Relaxed structures from a DFT study of Si(OEt)4 adsorbed on α-cristobalite SiO2(101) with 2.4 OSiMe3 and 2.4 OH per nm²

They can include metastable forms and reference structures, such as a clean host or a free molecule. Learned potentials proposed many of the starting structures, and made any amorphous part.

A slab (C20H68O68Si37), relaxed in r2SCAN+rVV10 with the first 40 atoms held:
193
Lattice="12.8567 0 0 -2.0524 12.6918 0 0 0 36" pbc="T T F"
H 7.08 2.814 5
H 3.353 5.987 5
H -0.375 9.16 5
H 8.755 12.333 5
H 1.73 0.184 5.474
H 10.859 3.357 5.474
H 7.132 6.53 5.474
H 3.405 9.703 5.474
O 5.86 1.102 6.332
O 2.133 4.275 6.332
O 11.262 7.448 6.332
O 7.535 10.621 6.332
Si 6.589 2.542 6.355
Si 2.862 5.715 6.355
Si -0.866 8.888 6.355
Si 8.264 12.061 6.355
Si 2.254 0.294 6.843
O 9.267 0.518 6.773
Si 11.383 3.467 6.843
O 5.539 3.691 6.773
Si 7.656 6.64 6.843
O 1.812 6.864 6.773
Si 3.929 9.813 6.843
O 10.941 10.037 6.773
O 0 2.816 6.898
O 9.129 5.989 6.898
O 5.402 9.162 6.898
O 1.675 12.335 6.898
Si 5.232 0.017 7.345
O 2.383 1.84 7.29
Si 1.505 3.19 7.345
O 11.512 5.013 7.29
Si 10.634 6.363 7.345
O 7.785 8.186 7.29
Si 6.907 9.536 7.345
O 4.058 11.358 7.29
O 7.806 2.577 7.414
O 4.078 5.75 7.414
O 0.351 8.923 7.414
O 9.48 12.096 7.414
Si 9.107 1.719 7.845
Si 5.376 4.895 7.838
Si 1.648 8.07 7.836
O 10.409 2.675 7.865
O 6.682 5.845 7.865
O 2.957 9.015 7.865
Si 10.778 11.235 7.852
O -0.774 12.19 7.866
O 5.266 0.647 8.834
O 10.668 6.99 8.836
O 6.954 10.166 8.832
O 1.506 3.769 8.869
O 8.933 1.113 9.328
O 5.162 4.301 9.319
O 1.42 7.489 9.319
O 10.589 10.628 9.338
O 5.956 8.177 10.208
O 2.123 11.387 10.195
Si 4.844 0.163 10.313
O 9.715 5.033 10.289
Si 10.303 6.538 10.342
Si 6.539 9.679 10.311
O 0.503 1.889 10.405
Si 1.153 3.366 10.402
O 7.415 3.817 10.616
O 3.669 6.955 10.576
Si 2.172 7.526 10.742
O 11.119 0.584 10.771
Si 9.606 1.135 10.798
Si 5.894 4.32 10.756
O -0.094 10.057 10.759
Si -1.599 10.644 10.811
O 3.74 1.157 10.947
O 5.393 10.652 10.903
O 9.176 7.524 10.953
O 0.084 4.391 11.052
Si 5.127 7.219 11.218
O 6.132 0.183 11.28
O 2.489 3.421 11.316
Si 8.875 4.057 11.272
O 11.612 6.628 11.275
O 7.807 9.75 11.298
Si 1.403 10.406 11.268
Si 12.592 0.861 11.389
O 9.613 2.632 11.407
O 5.901 5.814 11.389
O 2.241 9.026 11.357
O -1.512 12.146 11.401
O 8.732 0.157 11.734
O 5.093 3.317 11.721
O 1.36 6.588 11.755
O 10.368 9.734 11.804
Si 5.316 11.986 11.817
Si 3.706 2.5 11.85
Si -0.025 5.764 11.895
Si 9.017 8.85 11.875
O 5.026 7.866 12.701
O 8.785 4.674 12.771
H 4.652 8.748 12.793
O 1.428 11.07 12.753
H 1.154 11.991 12.825
O 12.555 1.498 12.87
H 8.411 5.555 12.863
H -0.104 8.614 13.169
O 5.092 11.554 13.348
O 3.536 2.071 13.393
O 8.693 8.398 13.373
O -0.245 5.557 13.478
H 12.532 0.96 13.676
H 7.85 1.925 13.657
H 6.103 1.694 13.781
H 4.182 5.163 13.836
H 11.176 8.24 13.847
H 2.443 7.131 14.116
C -0.618 8.3 14.079
H 1.277 3.982 14.173
H -1.106 11.457 14.196
C 7.051 1.554 14.304
H 5.55 4.185 14.372
H 7.738 12.434 14.511
H 1.933 0.17 14.629
C 4.528 4.482 14.618
H 6.182 9.635 14.555
Si 0.06 6.68 14.68
Si 5.288 12.457 14.738
Si 3.442 2.975 14.799
H -0.475 9.088 14.818
H 10.666 1.886 14.866
H 7.489 5.888 14.946
H 1.084 2.437 14.982
C 1.648 3.37 14.994
H 9.248 6.002 15.022
C 1.879 6.898 15.02
H 5.776 7.986 15.012
Si 8.221 8.254 14.952
C -0.814 12.11 15.022
H 7.043 2.19 15.191
C 6.463 8.81 15.209
H 9.27 3.832 15.322
C 7.038 12.25 15.333
O 0.037 0.11 15.427
C 8.321 6.45 15.38
H 11.712 3.17 15.471
H 2.332 6.023 15.486
H 4.558 5.049 15.553
H 3.038 11.88 15.551
C 10.89 2.5 15.743
H 2 7.74 15.709
H 9.531 10.26 15.656
H 0.709 10.789 15.708
H 7.229 11.248 15.713
H 1.428 3.872 15.937
C 4.051 11.765 15.941
H 10.386 8.761 16.036
C 9.402 9.233 16.009
H 9.326 0.267 16.13
H 11.004 6.01 16.134
H 4.235 10.697 16.083
C -0.159 11.306 16.123
H 5.103 1.732 16.174
C 4.04 1.961 16.236
C 9.672 3.276 16.169
C -0.774 6.11 16.244
H 6.324 9.133 16.245
H 3.484 1.03 16.344
H 8.901 2.594 16.531
H 8.277 6.302 16.463
H -0.849 10.566 16.531
H -0.381 5.147 16.577
O 11.284 1.649 16.827
Si 12.578 0.686 16.929
H 0.181 11.944 16.939
H 4.096 12.252 16.917
H 9.914 3.974 16.973
H -0.586 6.836 17.041
H 9.033 9.278 17.037
H 3.874 2.539 17.151
O 1.081 1.42 17.435
H 8.334 11.369 17.744
O 10.184 12.241 18.036
H 1.535 3.939 18.289
C 8.898 11.875 18.532
H -0.12 3.471 18.708
H 10.394 0.085 18.808
C 1.3 1.851 18.777
C 0.933 3.31 18.947
H 2.361 1.692 18.991
H 9.641 10.071 19.436
H 0.726 1.222 19.467
C 9.081 10.962 19.722
H 1.106 3.627 19.977
H 8.11 10.653 20.114
H 9.63 11.47 20.516

A slab (C20H68O68Si37), relaxed in r2SCAN+rVV10 with the first 40 atoms held:
193
Lattice="12.8567 0 0 -2.0524 12.6918 0 0 0 36" pbc="T T F"
H 7.08 2.814 5
H 3.353 5.987 5
H -0.375 9.16 5
H 8.755 12.333 5
H 1.73 0.184 5.474
H 10.859 3.357 5.474
H 7.132 6.53 5.474
H 3.405 9.703 5.474
O 5.86 1.102 6.332
O 2.133 4.275 6.332
O 11.262 7.448 6.332
O 7.535 10.621 6.332
Si 6.589 2.542 6.355
Si 2.862 5.715 6.355
Si -0.866 8.888 6.355
Si 8.264 12.061 6.355
Si 2.254 0.294 6.843
O 9.267 0.518 6.773
Si 11.383 3.467 6.843
O 5.539 3.691 6.773
Si 7.656 6.64 6.843
O 1.812 6.864 6.773
Si 3.929 9.813 6.843
O 10.941 10.037 6.773
O 0 2.816 6.898
O 9.129 5.989 6.898
O 5.402 9.162 6.898
O 1.675 12.335 6.898
Si 5.232 0.017 7.345
O 2.383 1.84 7.29
Si 1.505 3.19 7.345
O 11.512 5.013 7.29
Si 10.634 6.363 7.345
O 7.785 8.186 7.29
Si 6.907 9.536 7.345
O 4.058 11.358 7.29
O 7.806 2.577 7.414
O 4.078 5.75 7.414
O 0.351 8.923 7.414
O 9.48 12.096 7.414
Si 9.103 1.725 7.834
Si 5.376 4.893 7.847
Si 1.645 8.067 7.839
O 10.412 2.669 7.866
O 6.682 5.846 7.865
O 2.957 9.011 7.867
Si 10.782 11.234 7.857
O -0.775 12.194 7.865
O 5.258 0.62 8.841
O 1.546 3.802 8.843
O 10.712 7 8.822
O 6.91 10.15 8.856
O 8.864 1.151 9.317
O 5.181 4.313 9.339
O 1.387 7.48 9.317
O 10.633 10.63 9.351
O 9.597 5.067 10.186
Si 4.828 0.205 10.343
O 0.51 1.879 10.295
Si 1.126 3.371 10.341
Si 10.246 6.544 10.291
O 5.799 8.258 10.255
O 2.13 11.413 10.302
Si 6.471 9.726 10.357
O 11.087 0.629 10.622
O 3.582 6.886 10.628
Si 9.588 1.199 10.753
O 7.357 3.806 10.761
Si 5.845 4.362 10.811
Si 2.095 7.499 10.763
O 9.124 7.577 10.808
O 3.737 1.263 10.88
O -0.005 4.382 10.901
O -0.102 10.114 10.918
Si -1.615 10.673 10.855
O 5.396 10.746 11.012
Si 5.031 7.238 11.248
O 6.128 0.283 11.295
Si 12.538 0.9 11.282
O 2.39 3.457 11.337
Si 8.862 4.105 11.266
O 11.497 6.584 11.306
O 9.656 2.702 11.361
O 5.89 5.879 11.394
O 2.212 8.998 11.367
O 7.743 9.726 11.353
Si 1.423 10.424 11.377
O -1.605 12.184 11.426
O 8.745 0.257 11.74
O 4.974 3.435 11.792
Si -0.116 5.696 11.837
O 1.236 6.582 11.769
Si 8.992 8.823 11.831
O 10.322 9.741 11.805
Si 3.626 2.543 11.857
Si 5.312 12.118 11.878
O 8.914 4.774 12.746
O 4.881 7.884 12.737
O 12.415 1.507 12.783
H 4.339 8.681 12.772
O 1.593 11.15 12.798
H 12.072 2.399 12.894
H 8.543 5.657 12.851
O 8.77 8.197 13.293
O 3.388 2.072 13.371
H 7.486 2.307 13.38
O -0.347 5.244 13.361
O 5.126 11.861 13.456
H -0.022 8.249 13.581
H 11.088 8.025 13.667
H 1.204 10.924 13.66
H 5.852 1.888 13.89
H 3.536 5.117 13.975
H 9.933 0.375 14.149
H -0.65 12.319 14.115
C 6.894 1.912 14.21
H 6.449 6.418 14.236
C -0.842 7.907 14.222
H 5.959 9.477 14.227
H 7.359 10.53 14.336
H 0.796 3.584 14.424
H -1.418 10.75 14.389
H 5.011 4.346 14.556
Si 7.507 0.228 14.709
Si -0.517 6.157 14.749
Si 3.115 2.815 14.831
C 3.947 4.481 14.765
Si 8.034 8.235 14.782
C 6.869 9.667 14.79
H 0.862 1.884 14.856
H 2.17 8.669 14.908
H 3.404 9.939 14.916
C -0.871 11.566 14.875
H 6.988 2.625 15.034
C 7.178 6.601 15.029
C 9.338 0.384 15.066
C 1.277 2.865 15.086
H 7.871 5.758 15.063
H 1.918 6.352 15.081
H -0.875 8.555 15.098
H 10.049 5.311 15.18
H 4.423 7.665 15.233
O 0.413 11.042 15.294
C 2.92 9.17 15.53
H 9.514 1.347 15.554
H 10.27 12.61 15.587
H 3.856 5.023 15.71
C 11 5.302 15.715
C 1.06 6.194 15.735
H 7.662 12.295 15.728
H 11.292 4.255 15.844
H 6.594 9.943 15.809
H 6.63 6.607 15.975
H 9.824 9.472 15.968
H 3.498 12.15 16.02
C -1.68 12.164 16.003
H 3.511 0.75 16.123
H 1.016 3.11 16.118
C 3.93 8.181 16.057
C 9.293 8.53 16.119
C 3.848 1.787 16.193
H 4.937 1.796 16.191
H 10.038 7.741 16.198
C 4.567 12.262 16.204
H 1.245 5.294 16.319
H 1.007 7.045 16.419
H 0.933 0.251 16.52
H 4.953 11.285 16.502
O 2.289 9.811 16.641
H 10.853 5.729 16.709
H 3.439 7.441 16.691
H 4.687 8.696 16.651
H 10.885 11.407 16.733
Si 0.808 10.445 16.762
H 6.742 0.248 17.053
H 8.769 8.595 17.077
H 3.508 2.178 17.157
O -0.353 9.369 17.159
O 0.856 11.555 17.942
H 4.371 0.218 18.419
H 11.184 8.51 18.432
C -0.731 9.059 18.5
H 2.782 11.22 18.632
H 0.493 7.29 18.691
C 1.963 11.934 18.761
H -0.919 9.991 19.045
C 0.321 8.234 19.211
H 1.272 8.771 19.26
H 0 8.011 20.231
C 1.518 12.003 20.204
H 2.746 0.018 20.316
H 1.182 11.026 20.555
H 2.344 12.331 20.838

A slab (C20H68O68Si37), relaxed in r2SCAN+rVV10 with the first 40 atoms held:
193
Lattice="12.8567 0 0 -2.0524 12.6918 0 0 0 36" pbc="T T F"
H 7.08 2.814 5
H 3.353 5.987 5
H -0.375 9.16 5
H 8.755 12.333 5
H 1.73 0.184 5.474
H 10.859 3.357 5.474
H 7.132 6.53 5.474
H 3.405 9.703 5.474
O 5.86 1.102 6.332
O 2.133 4.275 6.332
O 11.262 7.448 6.332
O 7.535 10.621 6.332
Si 6.589 2.542 6.355
Si 2.862 5.715 6.355
Si -0.866 8.888 6.355
Si 8.264 12.061 6.355
Si 2.254 0.294 6.843
O 9.267 0.518 6.773
Si 11.383 3.467 6.843
O 5.539 3.691 6.773
Si 7.656 6.64 6.843
O 1.812 6.864 6.773
Si 3.929 9.813 6.843
O 10.941 10.037 6.773
O 0 2.816 6.898
O 9.129 5.989 6.898
O 5.402 9.162 6.898
O 1.675 12.335 6.898
Si 5.232 0.017 7.345
O 2.383 1.84 7.29
Si 1.505 3.19 7.345
O 11.512 5.013 7.29
Si 10.634 6.363 7.345
O 7.785 8.186 7.29
Si 6.907 9.536 7.345
O 4.058 11.358 7.29
O 7.806 2.577 7.414
O 4.078 5.75 7.414
O 0.351 8.923 7.414
O 9.48 12.096 7.414
Si 9.105 1.719 7.844
Si 5.376 4.894 7.839
Si 1.647 8.069 7.834
O 10.408 2.674 7.866
O 6.683 5.844 7.865
O 2.957 9.013 7.866
Si 10.778 11.235 7.854
O -0.773 12.188 7.865
O 5.275 0.64 8.837
O 10.662 6.987 8.838
O 6.971 10.16 8.834
O 1.521 3.798 8.855
O 8.918 1.11 9.325
O 5.159 4.301 9.32
O 1.399 7.488 9.314
O 10.591 10.632 9.343
O 5.928 8.189 10.198
O 2.098 11.394 10.188
Si 4.828 0.166 10.313
O 0.464 1.905 10.293
O 9.669 5.059 10.3
Si 10.282 6.554 10.346
Si 6.527 9.686 10.309
Si 1.126 3.376 10.373
O 3.645 6.943 10.557
O 7.385 3.812 10.657
Si 2.154 7.527 10.735
O 11.088 0.576 10.783
Si 9.579 1.139 10.798
Si 5.865 4.328 10.77
O -0.115 10.081 10.809
Si -1.618 10.678 10.826
O 3.724 1.174 10.919
O 5.383 10.68 10.864
O 0.061 4.413 11.013
O 9.169 7.56 10.952
Si 5.097 7.227 11.203
O 6.097 0.179 11.308
Si 12.575 0.912 11.332
O 2.435 3.403 11.325
Si 8.855 4.061 11.283
O 11.585 6.638 11.291
O 2.236 9.03 11.337
O 7.77 9.749 11.329
Si 1.399 10.412 11.273
O 9.607 2.642 11.391
O 5.881 5.828 11.389
O -1.532 12.195 11.382
O 8.695 0.184 11.75
O 5.04 3.344 11.735
Si 3.668 2.498 11.847
O 1.335 6.604 11.759
O 10.339 9.779 11.824
Si 5.297 11.985 11.818
Si -0.044 5.768 11.885
Si 9.003 8.87 11.893
O -0.248 1.68 12.744
O 4.97 7.885 12.677
O 8.795 4.649 12.796
H 4.597 8.77 12.758
O 1.48 11.06 12.762
H 8.434 5.532 12.913
H 1.112 11.941 12.886
O 5.091 11.488 13.331
O 3.501 2.043 13.384
O 8.7 8.402 13.394
H 0.004 8.667 13.402
O -0.261 5.536 13.466
H 12.296 1.361 13.603
H 5.986 1.628 13.844
H 7.743 1.775 13.776
H 4.252 5.089 13.925
H 11.244 8.289 13.991
H 2.454 6.982 14.145
H -0.973 10.869 14.112
H -0.791 12.631 14.06
H 10.123 2.255 14.178
H 1.281 3.994 14.224
C -0.555 8.271 14.254
C 6.907 1.429 14.393
H 10.487 11.906 14.394
H 5.58 4.057 14.456
H 6.095 9.49 14.586
C -1.295 11.805 14.566
H 11.279 3.475 14.702
C 4.564 4.379 14.694
Si 0.068 6.586 14.725
Si 3.422 2.905 14.814
Si 5.071 12.309 14.781
H 7.543 5.794 14.944
H 5.752 7.798 14.917
H 1.064 2.426 14.972
C 10.691 2.616 15.038
C 1.643 3.347 15.021
H 9.301 5.951 14.993
Si 8.187 8.185 14.952
H 7.526 12.476 15.05
C 1.894 6.77 15.058
H -0.396 8.961 15.087
C 6.397 8.633 15.188
H 2.728 11.664 15.236
H 6.907 2.041 15.298
O 11.622 1.557 15.371
C 8.368 6.378 15.362
H 2.342 5.899 15.534
H 4.593 4.918 15.645
H 2.032 7.625 15.729
C 3.684 11.531 15.747
C 6.695 12.098 15.652
H 9.038 3.715 15.797
H 9.225 10.274 15.805
H 3.871 10.455 15.822
H 6.913 11.064 15.914
H 1.432 3.819 15.982
C -0.972 11.83 16.04
H 10.292 8.887 16.075
C 9.252 9.217 16.08
H 4.946 1.442 16.152
C 3.932 1.825 16.238
C 9.762 2.988 16.168
C -0.789 5.949 16.249
H 10.982 6.013 16.173
H 6.221 8.877 16.24
H 0.092 11.631 16.201
H 3.246 0.986 16.363
H 8.341 6.235 16.446
H 9.218 2.115 16.528
H -0.532 4.91 16.462
O 0.822 0.42 16.611
H -1.54 11.068 16.584
H 6.704 12.667 16.584
Si 12.25 1.16 16.82
H 3.595 11.929 16.76
H 10.305 3.435 17.003
H -0.485 6.549 17.113
H 8.877 9.139 17.104
H 3.882 2.425 17.153
O 11.168 0.186 17.55
O -0.302 2.483 17.719
H 1.694 2.204 18.189
H 1.235 4.655 18.169
C 0.782 2.601 18.645
H 10.109 10.724 18.831
C 9.08 12.612 18.947
C 0.957 4.05 19.033
H -1.69 12.095 19.188
H 8.1 12.172 19.152
H 0.03 4.452 19.445
C 10.181 11.665 19.379
H 11.192 0.865 19.502
H 0.565 1.996 19.534
H 1.742 4.143 19.785
H 10.1 11.45 20.447

A slab (C20H68O68Si37), relaxed in r2SCAN+rVV10 with the first 40 atoms held:
193
Lattice="12.8567 0 0 -2.0524 12.6918 0 0 0 36" pbc="T T F"
H 7.08 2.814 5
H 3.353 5.987 5
H -0.375 9.16 5
H 8.755 12.333 5
H 1.73 0.184 5.474
H 10.859 3.357 5.474
H 7.132 6.53 5.474
H 3.405 9.703 5.474
O 5.86 1.102 6.332
O 2.133 4.275 6.332
O 11.262 7.448 6.332
O 7.535 10.621 6.332
Si 6.589 2.542 6.355
Si 2.862 5.715 6.355
Si -0.866 8.888 6.355
Si 8.264 12.061 6.355
Si 2.254 0.294 6.843
O 9.267 0.518 6.773
Si 11.383 3.467 6.843
O 5.539 3.691 6.773
Si 7.656 6.64 6.843
O 1.812 6.864 6.773
Si 3.929 9.813 6.843
O 10.941 10.037 6.773
O 0 2.816 6.898
O 9.129 5.989 6.898
O 5.402 9.162 6.898
O 1.675 12.335 6.898
Si 5.232 0.017 7.345
O 2.383 1.84 7.29
Si 1.505 3.19 7.345
O 11.512 5.013 7.29
Si 10.634 6.363 7.345
O 7.785 8.186 7.29
Si 6.907 9.536 7.345
O 4.058 11.358 7.29
O 7.806 2.577 7.414
O 4.078 5.75 7.414
O 0.351 8.923 7.414
O 9.48 12.096 7.414
Si 9.104 1.723 7.832
Si 5.377 4.891 7.849
Si 1.647 8.067 7.837
O 10.411 2.671 7.866
O 6.681 5.845 7.865
O 2.956 9.013 7.867
Si 10.78 11.235 7.854
O -0.775 12.192 7.865
O 5.269 0.657 8.824
O 1.543 3.807 8.843
O 10.672 6.983 8.838
O 6.924 10.143 8.854
O 8.87 1.123 9.303
O 5.189 4.298 9.34
O 1.402 7.472 9.313
O 10.612 10.633 9.346
O 2.049 11.446 10.189
Si 4.783 0.22 10.296
O 0.398 1.934 10.256
Si 1.075 3.4 10.334
O 9.53 5.106 10.251
Si 10.207 6.575 10.33
O 5.808 8.252 10.265
Si 6.464 9.728 10.35
O 11.05 0.56 10.691
O 3.583 6.9 10.673
Si 9.562 1.174 10.755
O 3.682 1.268 10.838
O 7.328 3.77 10.833
Si 5.819 4.343 10.828
Si 2.101 7.529 10.763
Si -1.629 10.701 10.843
O -0.013 4.457 10.886
O 9.118 7.636 10.871
O -0.125 10.113 10.894
O 5.356 10.755 10.936
O 6.038 0.254 11.301
Si 12.516 0.915 11.275
O 9.677 2.692 11.31
Si 8.846 4.078 11.3
O 11.466 6.616 11.338
Si 5.043 7.243 11.274
O 2.234 9.05 11.304
Si 1.41 10.441 11.293
O 2.322 3.433 11.358
O 5.877 5.864 11.394
O 7.709 9.767 11.377
O -1.556 12.23 11.37
O 8.65 0.286 11.729
Si 3.57 2.526 11.847
O 4.91 3.432 11.798
O 1.212 6.662 11.783
O 10.296 9.82 11.825
Si 5.248 12.095 11.842
Si -0.124 5.752 11.851
Si 8.971 8.891 11.886
O 12.459 1.523 12.777
O 8.946 4.653 12.813
O 4.957 7.868 12.771
O 1.602 11.056 12.78
H 12.052 2.384 12.917
H 4.48 8.698 12.88
H 1.238 11.922 12.984
H 8.375 5.386 13.062
O 3.33 1.959 13.333
H 7.355 2.239 13.436
O -0.307 5.289 13.378
O 8.756 8.359 13.383
O 5.058 11.768 13.404
H -0.789 10.711 13.73
H 6.605 6.172 13.76
H -0.129 8.341 13.795
H 11.006 7.967 13.923
H 5.769 1.745 14.019
H 9.917 11.942 14.075
H 9.734 1.16 14.242
H 6.245 9.772 14.152
H 7.806 12.096 14.237
H -0.541 12.401 14.218
C 6.826 1.786 14.279
H 3.628 4.907 14.286
C -0.893 7.883 14.433
H 0.819 3.433 14.484
C -0.914 11.426 14.541
Si 7.534 0.104 14.66
C 9.387 0.251 14.739
H 5.079 4.011 14.734
C 7.099 6.383 14.71
Si -0.387 6.136 14.814
Si 7.926 8.057 14.791
Si 3.098 2.553 14.877
H 2.01 6.716 14.947
C 10.488 11.539 14.913
C 4.027 4.165 14.983
H 7.782 5.567 14.963
H 0.766 1.782 15.118
H 6.949 2.458 15.133
C 6.701 9.415 15.074
C 1.281 2.741 15.19
H 10.071 10.556 15.161
H -0.947 8.478 15.348
H 10.311 5.067 15.384
H -0.313 11.078 15.386
H 6.305 6.362 15.464
C 1.283 6.265 15.627
H 7.194 10.257 15.564
H 5.895 9.068 15.727
H 3.463 0.291 15.809
H 9.758 0.254 15.764
C 11.292 5.143 15.858
H 11.689 4.129 15.95
H 3.976 4.596 15.986
H 1.682 5.313 15.97
O 10.332 12.444 16.008
C 3.767 1.304 16.085
H 9.871 7.245 16.108
H 3.745 11.731 16.076
H 4.852 1.324 16.158
H 1.119 3.124 16.203
C 9.091 7.991 16.24
C 4.769 12.078 16.225
H 1.196 6.926 16.495
H 9.559 8.947 16.475
H 5.368 11.239 16.577
H 11.579 1.973 16.804
H 11.166 5.547 16.865
H 6.808 0.14 17.017
H 3.359 1.508 17.079
H 8.505 7.695 17.117
H 0.262 9.657 17.263
O 8.509 11.233 17.466
Si 9.938 12.011 17.518
H -0.178 12.068 17.721
H 9.388 1.317 17.838
C 11.456 1.93 17.891
H 9.637 3.069 17.904
H 7.227 9.779 18.058
O 10.982 10.968 18.204
C 10.003 2.107 18.273
H 12.066 2.727 18.326
C 0.34 10.053 18.278
O 11.984 0.694 18.384
C -0.502 11.297 18.43
H 1.39 10.277 18.478
C 7.965 10.439 18.522
H 8.753 9.813 18.95
H 0.008 9.28 18.973
H 6.522 11.908 19.154
H 9.88 2.08 19.357
H -0.406 11.714 19.438
C 7.314 11.296 19.587
H 8.045 11.958 20.054
H 6.876 10.662 20.361

A slab (C12H48O64Si36), relaxed in r2SCAN+rVV10 with the first 40 atoms held:
160
Lattice="12.8567 0 0 -2.0524 12.6918 0 0 0 29" pbc="T T F"
H 7.08 2.814 5
H 3.353 5.987 5
H -0.375 9.16 5
H 8.755 12.333 5
H 1.73 0.184 5.474
H 10.859 3.357 5.474
H 7.132 6.53 5.474
H 3.405 9.703 5.474
O 5.86 1.102 6.332
O 2.133 4.275 6.332
O 11.262 7.448 6.332
O 7.535 10.621 6.332
Si 6.589 2.542 6.355
Si 2.862 5.715 6.355
Si -0.866 8.888 6.355
Si 8.264 12.061 6.355
Si 2.254 0.294 6.843
O 9.267 0.518 6.773
Si 11.383 3.467 6.843
O 5.539 3.691 6.773
Si 7.656 6.64 6.843
O 1.812 6.864 6.773
Si 3.929 9.813 6.843
O 10.941 10.037 6.773
O 0 2.816 6.898
O 9.129 5.989 6.898
O 5.402 9.162 6.898
O 1.675 12.335 6.898
Si 5.232 0.017 7.345
O 2.383 1.84 7.29
Si 1.505 3.19 7.345
O 11.512 5.013 7.29
Si 10.634 6.363 7.345
O 7.785 8.186 7.29
Si 6.907 9.536 7.345
O 4.058 11.358 7.29
O 7.806 2.577 7.414
O 4.078 5.75 7.414
O 0.351 8.923 7.414
O 9.48 12.096 7.414
Si 9.104 1.722 7.834
Si 5.377 4.891 7.847
Si 1.649 8.069 7.839
O 10.411 2.671 7.866
O 6.681 5.845 7.866
O 2.957 9.015 7.865
Si 10.778 11.235 7.854
O -0.774 12.19 7.865
O 5.28 0.634 8.836
O 10.676 7 8.828
O 6.936 10.15 8.847
O 1.521 3.801 8.85
O 8.879 1.123 9.309
O 5.18 4.295 9.334
O 1.429 7.486 9.324
O 10.586 10.64 9.344
O 9.601 5.069 10.216
O 2.113 11.408 10.237
Si 4.834 0.187 10.32
O 0.481 1.888 10.298
Si 10.244 6.551 10.316
O 5.87 8.227 10.259
Si 6.504 9.711 10.341
Si 1.117 3.372 10.357
O 11.09 0.574 10.653
O 7.37 3.765 10.739
O 3.628 6.934 10.676
Si 9.594 1.163 10.751
Si 5.859 4.324 10.801
Si 2.133 7.527 10.774
O -0.115 10.096 10.792
Si -1.623 10.669 10.829
O 3.728 1.22 10.878
O 9.133 7.569 10.894
O 5.395 10.725 10.938
O 0.017 4.381 10.981
O 6.104 0.233 11.313
Si 12.545 0.882 11.292
O 9.684 2.673 11.329
O 2.407 3.431 11.326
Si 8.871 4.067 11.26
O 11.526 6.598 11.29
Si 5.1 7.227 11.274
O 7.765 9.757 11.344
Si 1.386 10.424 11.303
O 5.91 5.835 11.388
O 2.206 9.031 11.373
O -1.556 12.182 11.404
O 8.719 0.246 11.737
Si 3.633 2.512 11.846
O 4.992 3.386 11.783
O 1.272 6.598 11.762
O 10.34 9.749 11.809
Si 5.311 12.065 11.848
Si -0.09 5.736 11.864
Si 8.996 8.853 11.875
O 12.443 1.487 12.793
O 8.915 4.677 12.761
O 5.048 7.834 12.779
O 1.427 11.061 12.795
H 12.062 2.363 12.907
H 8.463 5.509 12.927
H 4.665 8.708 12.905
H 1.077 11.949 12.924
O 3.385 1.99 13.346
O -0.311 5.399 13.42
O 8.727 8.332 13.364
O 5.137 11.691 13.4
H 0.01 8.483 13.455
H 7.642 2.137 13.631
H 11.171 8.2 13.849
H 5.957 1.724 13.953
H 3.851 4.956 14.174
C -0.67 8.128 14.235
H 9.879 0.364 14.282
H 6.401 9.882 14.318
C 6.967 1.684 14.363
H 0.916 3.607 14.399
H 6.838 6.056 14.37
H 2.243 6.805 14.567
H 5.229 3.988 14.697
Si -0.191 6.407 14.75
Si 5.441 12.63 14.751
Si 3.169 2.66 14.858
C 4.184 4.223 14.913
Si 8.08 8.128 14.877
H 0.829 1.965 15.036
C 1.352 2.92 15.125
H 8.423 5.628 15.055
C 7.601 6.343 15.102
H -0.579 8.824 15.073
C 6.548 9.155 15.116
C 7.266 12.657 15.131
H 5.66 8.523 15.156
H 6.999 2.313 15.257
C 1.563 6.494 15.365
H 7.674 11.676 15.373
H 10.522 5.609 15.697
H 1.922 5.551 15.771
H 3.399 11.764 15.819
H 4.144 4.704 15.893
H 9.665 9.691 15.948
H 3.318 0.455 15.964
H 9.505 0.623 15.984
C 11.559 5.645 16.036
H 4.843 1.329 16.128
C 3.761 1.44 16.128
H 1.164 3.317 16.126
H 7.135 6.237 16.086
H 10.234 8.032 16.139
C 9.346 8.661 16.133
H 6.618 9.702 16.058
C 4.441 11.869 16.123
H 11.877 4.618 16.23
H 1.624 7.246 16.157
H 4.814 10.876 16.37
H 11.59 6.191 16.982
H 4.469 12.476 17.031
H 3.459 1.773 17.125
H 8.901 8.626 17.131

The free adsorbate (C8H20O4Si), relaxed in r2SCAN+rVV10:
33
C8H20O4Si
Si -0.181 -0.052 -0.272
C 3.119 -1.977 -1.288
C 1.713 -1.482 -1.524
O 1.31 -0.682 -0.411
H 3.166 -2.581 -0.381
H 3.805 -1.137 -1.177
H 3.453 -2.588 -2.129
H 1.021 -2.326 -1.636
H 1.658 -0.881 -2.438
C -1.954 2.673 -1.339
C -1.735 1.327 -1.997
O -0.468 0.774 -1.641
H -2.906 3.102 -1.659
H -1.971 2.573 -0.252
H -1.156 3.365 -1.611
H -2.532 0.627 -1.726
H -1.734 1.428 -3.085
C -0.668 -3.068 1.196
C -1.624 -1.901 1.07
O -1.372 -1.144 -0.116
H -0.74 -3.717 0.322
H 0.362 -2.718 1.284
H -0.907 -3.658 2.084
H -2.655 -2.254 0.997
H -1.553 -1.245 1.943
C 0.412 2.58 2.618
C 0.784 1.864 1.342
O -0.186 0.848 1.082
H 0.383 1.879 3.453
H 1.142 3.359 2.843
H -0.571 3.043 2.524
H 0.812 2.566 0.5
H 1.774 1.404 1.425
